Relaxed surfaces of MnFeN2 (P-4m2)

Miller indices refer to the conventional cell with roughly a = 3.0 Å, c = 4.3 Å. A slab's termination, or an adsorbate's site, needn't be the most stable one. Unless it was free, the lattice is the bulk crystal's, which may come from another functional.

A (101) slab (4 Fe, 4 Mn and 8 N atoms, net moment 3.8 μB), relaxed in r2SCAN with the first 8 atoms held:
16
Lattice="3.1342 0 0 0 5.3964 0 0 0 22.6064" pbc="T T F"
Fe 1.567 0.878 9.691
Mn 0 3.576 9.691
N 1.567 4.422 10.295
N 0 1.82 10.364
Mn 0 1.756 12.243
Fe 1.567 4.454 12.243
N 1.567 2.602 12.846
N 0 0 12.915
Mn 0 0 7.143
Fe 1.567 2.652 7.453
N 1.567 0.827 7.702
N 0 3.617 7.713
Fe 1.567 2.653 14.824
Mn 0 5.342 14.759
N 1.567 0.726 15.227
N 0 3.702 15.248

A (100) slab (8 Fe, 8 Mn and 16 N atoms, net moment 7.3 μB), relaxed in r2SCAN:
32
Lattice="3.1342 0 0 0 8.7859 0 0 0 26.8167" pbc="T T F"
N 0 3.457 7.293
Fe 1.567 2.488 7.492
N 1.567 0.986 8.602
Mn 0 4.431 8.735
N 1.567 5.36 8.757
Mn 0 8.761 8.847
Fe 1.567 2.186 10.218
N 0 3.362 10.246
Fe 1.567 6.523 10.271
N 0 7.639 10.36
N 1.567 1.028 11.785
Mn 0 4.393 11.828
N 1.567 5.415 11.879
Mn 0 8.764 11.874
Fe 1.567 2.165 13.367
N 0 3.324 13.354
Fe 1.567 6.558 13.45
N 0 7.717 13.463
N 1.567 1.022 14.938
Mn 0 4.371 14.943
Mn 0 0 14.988
N 1.567 5.42 15.032
Fe 1.567 2.13 16.546
N 0 3.246 16.457
Fe 1.567 6.579 16.598
N 0 7.755 16.571
Mn 0 4.368 17.969
Mn 0 0.039 18.082
N 1.567 0.967 18.06
N 1.567 5.379 18.214
Fe 1.567 6.881 19.325
N 0 7.85 19.523

A (201) slab (7 Fe, 7 Mn and 14 N atoms, net moment 6.4 μB), relaxed in r2SCAN with the first 12 atoms held:
28
Lattice="3.1342 0 0 0 9.3281 0 0 0 24.223" pbc="T T F"
Fe 1.567 0.489 10.092
N 0 1.579 10.481
Mn 0 7.222 10.83
N 1.567 8.201 11.179
Fe 1.567 4.627 11.568
N 0 5.717 11.957
Mn 0 2.031 12.306
N 1.567 3.01 12.655
Fe 1.567 8.764 13.044
N 0 0.526 13.433
Mn 0 6.169 13.782
N 1.567 7.148 14.131
Fe 1.567 1.694 7.512
N 0 2.668 7.573
Mn 0 8.282 7.947
N 1.567 9.276 8.151
N 0 6.684 8.933
Fe 1.567 5.664 8.961
Mn 0 3.028 9.309
N 1.567 3.954 9.726
Fe 1.567 3.52 14.547
N 0 4.634 14.904
Mn 0 0.97 15.227
N 1.567 1.839 15.504
Fe 1.567 7.771 16.01
N 0 8.875 16.165
Mn 0 5.351 16.616
N 1.567 6.133 17.053

A (112) slab (7 Fe, 7 Mn and 14 N atoms, net moment 6.9 μB), relaxed in r2SCAN:
28
Lattice="4.4324 0 0 0 6.2405 0 0 0 23.7244" pbc="T T F"
N 1.261 6.128 7.14
N 1.075 3.179 7.248
Mn 2.122 4.641 7.337
Fe 1.981 1.561 7.48
Mn 0.008 3.069 8.704
N 3.38 4.606 8.695
Fe 0.084 6.216 8.687
N 3.387 1.557 8.759
N 1.091 3.047 10.227
Mn 2.215 1.512 10.297
Fe 2.227 4.633 10.3
N 1.11 6.223 10.357
N 3.32 1.479 11.834
Fe 0.011 3.064 11.862
N 3.32 4.65 11.89
Mn 4.423 6.185 11.862
Fe 2.227 1.496 13.424
Mn 2.215 4.617 13.427
N 1.11 6.146 13.368
N 1.091 3.082 13.498
N 3.38 1.523 15.03
Mn 0.008 3.06 15.021
N 3.387 4.571 14.965
Fe 0.084 6.154 15.038
Fe 1.981 4.568 16.245
Mn 2.122 1.488 16.387
N 1.075 2.95 16.476
N 1.261 0.001 16.584
